Relaxed structures from a DFT study of Hf(NEtMe)4 adsorbed on fluorinated monoclinic ZrO2(-111), with 18.0 F per nm²

They can include metastable forms and reference structures, such as a clean host or a free molecule. Learned potentials proposed many of the starting structures, and made any amorphous part.

A slab (C12F48H32HfN4O48Zr36), relaxed in r2SCAN+rVV10 with the first 48 atoms held:
181
Lattice="11.9703 0 0 -4.9808 11.1149 0 0 0 35" pbc="T T F"
F 9.416 1.998 5.005
F 3.769 5.708 5.004
F -1.879 9.416 5
F 6.556 1.361 5.582
F 0.907 5.067 5.582
F 7.224 8.771 5.582
F 2.499 2.95 5.812
F 8.819 6.657 5.812
F 3.168 10.36 5.813
F -0.054 2.424 5.918
F 6.268 6.127 5.92
F 0.618 9.832 5.919
F 1.662 0.015 6.116
F 7.983 3.722 6.116
F 2.332 7.427 6.116
F 10.669 0.321 6.457
F 5.018 4.027 6.457
F -0.633 7.733 6.457
Zr 9.733 2.516 6.792
Zr 4.082 6.221 6.792
Zr -1.568 9.925 6.79
O 4.276 0.652 6.855
O -1.375 4.358 6.854
O 4.945 8.062 6.856
Zr 6.382 0.217 7.083
Zr 0.731 3.923 7.081
Zr 7.05 7.628 7.082
Zr 3.832 2.529 7.253
Zr -1.818 6.235 7.253
Zr 4.502 9.94 7.253
F 8.421 0.907 7.529
F 2.77 4.612 7.528
F -2.88 8.319 7.529
Zr 0.495 0.382 7.725
Zr 6.815 4.087 7.724
Zr 1.165 7.793 7.724
F 1.828 2.098 7.913
F 8.149 5.802 7.914
F 2.499 9.507 7.915
O 5.924 2.207 7.965
O 0.273 5.912 7.965
O 6.593 9.617 7.966
O -0.662 2.122 8.224
O 5.658 5.827 8.225
O 0.008 9.533 8.225
O 8.57 3.279 8.473
O 2.92 6.984 8.473
O -2.73 10.69 8.473
O 3.848 2.976 9.197
O -1.799 6.679 9.196
O 4.517 10.381 9.211
O 6.631 0.195 9.49
O 1.038 3.933 9.515
O 7.327 7.673 9.526
O 0.244 0.296 9.836
O 6.528 4.021 9.826
O 0.89 7.694 9.835
Zr 5.585 2.001 10.1
Zr -0.081 5.711 10.11
Zr 6.199 9.458 10.156
O 4.232 0.452 10.278
Zr -0.301 2.355 10.32
O -1.37 4.152 10.252
Zr 6.043 6.081 10.348
O 4.908 7.882 10.313
Zr 0.385 9.773 10.331
Zr 8.59 3.538 10.541
Zr 2.954 7.243 10.545
Zr -2.683 10.952 10.533
O 9.737 1.746 10.564
O 4.091 5.426 10.624
O -1.582 9.143 10.599
Zr 2.787 3.865 10.747
Zr -2.888 7.568 10.739
Zr 8.415 0.2 10.788
O 8.076 5.632 11.028
O 2.434 9.301 11.033
O 1.745 1.918 11.097
O 7.338 1.973 11.167
O 1.675 5.646 11.368
O -3.977 9.382 11.408
O 4.472 2.811 11.699
O -1.165 6.603 11.659
O 5.229 10.43 11.713
O 6.132 6.466 12.422
O 0.44 10.191 12.413
O -0.356 2.473 12.467
O 9.206 4.002 12.563
O 2.644 0.064 12.682
O 3.326 7.459 12.661
O 2.444 3.695 12.926
F 6.459 3.921 12.905
O -3.19 7.392 12.934
F 0.847 7.556 12.887
O 3.093 11.034 12.896
Zr 2.207 9.251 13.136
Zr 1.511 1.835 13.175
Zr 7.846 5.511 13.167
F 0.201 0.089 13.307
F -0.034 4.952 13.393
F 6.286 8.839 13.546
Zr 4.569 3.391 13.581
Zr -1.106 7.058 13.582
Zr -3.566 9.402 13.681
Zr 5.043 10.918 13.697
F 5.87 1.381 13.761
Zr 2.022 5.716 13.756
Zr -1.491 3.386 14.003
O 4.131 5.278 13.965
O -1.496 8.962 13.973
Zr 4.956 7.163 14.101
Zr -0.668 10.829 14.094
O 9.41 1.687 14.25
F 3.393 1.851 14.376
F 3.997 9.229 14.376
F -2.239 5.602 14.527
F 8.142 3.836 14.74
F 0.382 2.419 14.788
F 6.727 6.024 14.792
F 1.006 9.57 14.756
F 0.268 6.688 15.018
F 2.777 7.175 14.98
F -2.772 10.85 15.019
Zr 7.483 1.948 15.201
F 5.694 3.151 15.341
F 1.891 4.613 15.319
F 8.117 8.455 15.315
F 5.962 10.675 15.378
F 7.863 0.151 15.763
F 4.814 0.34 15.87
F 5.182 7.548 15.954
F 10.317 3.462 16.056
H 7.977 4.688 16.634
H -1.244 5.553 16.866
H 0.45 0.01 17.047
H 1.119 2.511 17.145
H 5.487 4.475 17.108
N 7.752 2.666 17.209
H 0.452 5.622 17.342
H 5.205 10.391 17.33
H 2.373 1.333 17.549
C 7.605 4.136 17.491
C -0.575 5.569 17.724
H 5.782 2.033 17.78
C 0.388 0.633 17.946
H 7.032 0.792 17.907
C 1.413 1.747 17.867
C 6.23 4.662 17.878
C 6.827 1.853 18.049
H 6.309 5.744 17.997
N 10.98 1.089 18.093
H 9.036 0.245 18.238
Hf 9.96 2.814 18.232
C 5.107 11.051 18.193
H 8.26 4.404 18.34
H -0.777 6.499 18.271
N -0.779 4.396 18.552
H 1.556 2.227 18.834
H 5.877 4.24 18.819
H -4.348 11.084 18.791
H 6.969 2.094 19.104
H 5.311 10.462 19.098
H 1.17 4.234 19.299
C 0.147 4.36 19.683
H 9.233 5.594 19.807
H 0.534 6.47 20.077
N 9.202 2.779 20.163
H 7.552 5.176 20.199
H 9.322 0.663 20.314
H -0.073 3.468 20.28
C 8.57 5.218 20.587
C 0.149 5.589 20.593
C 9.148 1.54 20.929
H -0.845 5.823 20.972
C 9.017 3.87 21.126
H 8.17 1.415 21.418
H 0.803 5.399 21.446
H 8.575 5.946 21.401
H 9.905 1.533 21.729
H 9.948 4 21.702
H 8.267 3.55 21.864

A slab (C12F48H32HfN4O48Zr36), relaxed in r2SCAN+rVV10 with the first 48 atoms held:
181
Lattice="11.9703 0 0 -4.9808 11.1149 0 0 0 35" pbc="T T F"
F 9.416 1.998 5.005
F 3.769 5.708 5.004
F -1.879 9.416 5
F 6.556 1.361 5.582
F 0.907 5.067 5.582
F 7.224 8.771 5.582
F 2.499 2.95 5.812
F 8.819 6.657 5.812
F 3.168 10.36 5.813
F -0.054 2.424 5.918
F 6.268 6.127 5.92
F 0.618 9.832 5.919
F 1.662 0.015 6.116
F 7.983 3.722 6.116
F 2.332 7.427 6.116
F 10.669 0.321 6.457
F 5.018 4.027 6.457
F -0.633 7.733 6.457
Zr 9.733 2.516 6.792
Zr 4.082 6.221 6.792
Zr -1.568 9.925 6.79
O 4.276 0.652 6.855
O -1.375 4.358 6.854
O 4.945 8.062 6.856
Zr 6.382 0.217 7.083
Zr 0.731 3.923 7.081
Zr 7.05 7.628 7.082
Zr 3.832 2.529 7.253
Zr -1.818 6.235 7.253
Zr 4.502 9.94 7.253
F 8.421 0.907 7.529
F 2.77 4.612 7.528
F -2.88 8.319 7.529
Zr 0.495 0.382 7.725
Zr 6.815 4.087 7.724
Zr 1.165 7.793 7.724
F 1.828 2.098 7.913
F 8.149 5.802 7.914
F 2.499 9.507 7.915
O 5.924 2.207 7.965
O 0.273 5.912 7.965
O 6.593 9.617 7.966
O -0.662 2.122 8.224
O 5.658 5.827 8.225
O 0.008 9.533 8.225
O 8.57 3.279 8.473
O 2.92 6.984 8.473
O -2.73 10.69 8.473
O 3.852 2.963 9.201
O -1.796 6.674 9.194
O 4.52 10.374 9.206
O 6.663 0.246 9.533
O 1.01 3.949 9.517
O 7.324 7.653 9.516
O 0.222 0.289 9.842
O 6.547 3.99 9.841
O 0.895 7.702 9.84
Zr 5.545 2.029 10.146
Zr -0.086 5.724 10.123
Zr 6.223 9.434 10.141
O 4.248 0.463 10.305
Zr -0.281 2.366 10.332
O -1.404 4.169 10.291
Zr 6.035 6.067 10.329
O 4.924 7.87 10.318
Zr 0.392 9.781 10.348
Zr 8.614 3.542 10.53
O 4.068 5.445 10.548
Zr 2.954 7.247 10.542
Zr -2.691 10.95 10.543
O 9.719 1.734 10.57
O -1.57 9.147 10.579
Zr -2.875 7.584 10.74
Zr 8.432 0.162 10.765
Zr 2.789 3.883 10.762
O 1.783 1.908 11.026
O 8.096 5.609 11.031
O 2.449 9.316 11.047
O 7.322 1.958 11.399
O 1.668 5.667 11.375
O -3.973 9.368 11.37
O 4.495 2.947 11.7
O -1.177 6.625 11.671
O 5.137 10.322 11.709
O -0.249 2.663 12.388
O 6.051 6.279 12.404
O 0.451 10.106 12.415
O 8.966 3.778 12.65
O 3.318 7.472 12.643
O 2.656 0.082 12.662
F 0.177 0.124 12.931
O 2.389 3.702 12.907
O -3.248 7.387 12.882
F 0.82 7.545 12.946
O 3.091 11.088 12.943
Zr 1.504 1.83 13.121
Zr 7.818 5.52 13.142
F 6.49 3.768 13.158
Zr 2.183 9.222 13.161
F 6.256 8.661 13.348
F -0.105 5.001 13.352
F 5.547 1.375 13.48
Zr -1.173 7.071 13.614
Zr 7.682 1.972 13.683
Zr 4.436 3.388 13.708
Zr 5.213 10.766 13.682
Zr 1.935 5.721 13.768
Zr -3.664 9.389 13.761
O 9.749 1.555 13.942
O 4.009 5.3 14.006
O -1.556 8.963 13.951
Zr -1.403 3.41 14.099
Zr 4.907 7.098 14.089
Zr -0.73 10.824 14.125
F 3.234 1.856 14.439
F -2.357 5.567 14.422
F 4.018 9.21 14.377
F 0.325 2.175 14.739
F 6.682 5.944 14.761
F 1.033 9.629 14.775
F 2.667 7.246 14.938
F 8.417 3.439 14.962
F 6.68 10.306 15.018
F -2.832 10.816 14.995
F 0.161 6.668 15.059
F 8.179 8.184 15.238
F 7.329 1.013 15.281
F 5.432 3.174 15.344
F 1.773 4.563 15.274
F 4.561 0.194 15.926
F -1.065 3.91 15.893
F 5.167 7.539 15.918
H 4.501 11.082 15.888
H 1.247 1.172 16.826
H 5.093 9.691 16.849
C 4.58 10.646 16.94
H 9.247 2.103 16.979
H -2.418 8.874 17.072
H 3.522 10.481 17.193
H 1.422 2.877 17.255
H 2.806 1.759 17.383
C 1.723 1.859 17.54
H 7.54 7.551 17.581
N 10.221 0.433 17.81
H -2.239 10.479 17.796
C 9.447 1.662 17.966
C -2.592 9.464 17.983
H 8.457 1.416 18.383
H -0.91 3.045 18.382
N -3.994 9.447 18.365
C 7.522 8.076 18.549
H 5.383 8.481 18.544
C 10.13 2.703 18.834
H -1.957 9.029 18.77
Hf 11.945 0.019 18.933
N 1.309 1.53 18.893
H 9.476 3.568 18.958
H 3.823 2.737 19.205
H 5.827 6.921 19.207
H 8.233 7.54 19.2
C 6.132 7.967 19.153
H 1.462 3.485 19.629
H 10.354 2.314 19.833
C 1.775 2.462 19.899
C 3.287 2.442 20.109
H 6.1 8.386 20.161
H 3.619 1.44 20.387
H 9.357 0.181 20.71
H 1.274 2.219 20.841
H 3.571 3.135 20.903
N 6.414 10.954 20.873
H -3.593 10.284 21.204
C 5.105 11.048 21.49
C -4.523 10.452 21.761
H 4.809 10.062 21.888
H 10.286 1.954 22.246
H 7.162 9.491 22.216
H 0.697 0.034 22.574
C 9.993 0.967 22.609
H 8.971 1.028 22.988
H 10.641 0.709 23.448

The free adsorbate (C12H32HfN4), relaxed in r2SCAN+rVV10:
49
C12H32HfN4
Hf 0.058 -0.394 -0.024
C -3.263 1.969 -1.196
C -1.802 1.574 -1.396
N -1.51 0.159 -1.208
C -2.219 -0.693 -2.143
H -3.907 1.501 -1.941
H -3.618 1.676 -0.207
H -3.376 3.05 -1.296
H -1.177 2.15 -0.702
H -1.496 1.884 -2.411
H -2.079 -0.354 -3.181
H -1.845 -1.717 -2.079
H -3.3 -0.725 -1.954
C 1.899 2.908 1.283
C 2.364 1.545 0.776
N 1.52 0.991 -0.271
C 1.746 1.598 -1.569
H 0.897 2.822 1.711
H 1.865 3.645 0.479
H 2.571 3.288 2.055
H 3.4 1.62 0.413
H 2.382 0.847 1.62
H 1.559 2.68 -1.571
H 1.08 1.158 -2.317
H 2.778 1.438 -1.913
C -2.36 0.851 2.214
C -1.299 0.024 2.909
N -0.296 -0.47 1.993
C 0.716 -1.24 2.697
H -2.874 0.259 1.455
H -1.914 1.717 1.717
H -3.099 1.217 2.928
H -0.816 0.63 3.695
H -1.777 -0.819 3.437
H 1.471 -1.629 2.002
H 0.284 -2.106 3.222
H 1.244 -0.632 3.447
C 2.772 -1.821 -1.846
C 1.808 -2.846 -1.281
N 0.667 -2.244 -0.631
C -0.274 -3.249 -0.167
H 3.618 -2.315 -2.325
H 3.151 -1.164 -1.062
H 2.276 -1.196 -2.593
H 2.343 -3.505 -0.574
H 1.462 -3.506 -2.094
H 0.185 -3.951 0.545
H -0.686 -3.841 -0.998
H -1.126 -2.785 0.35
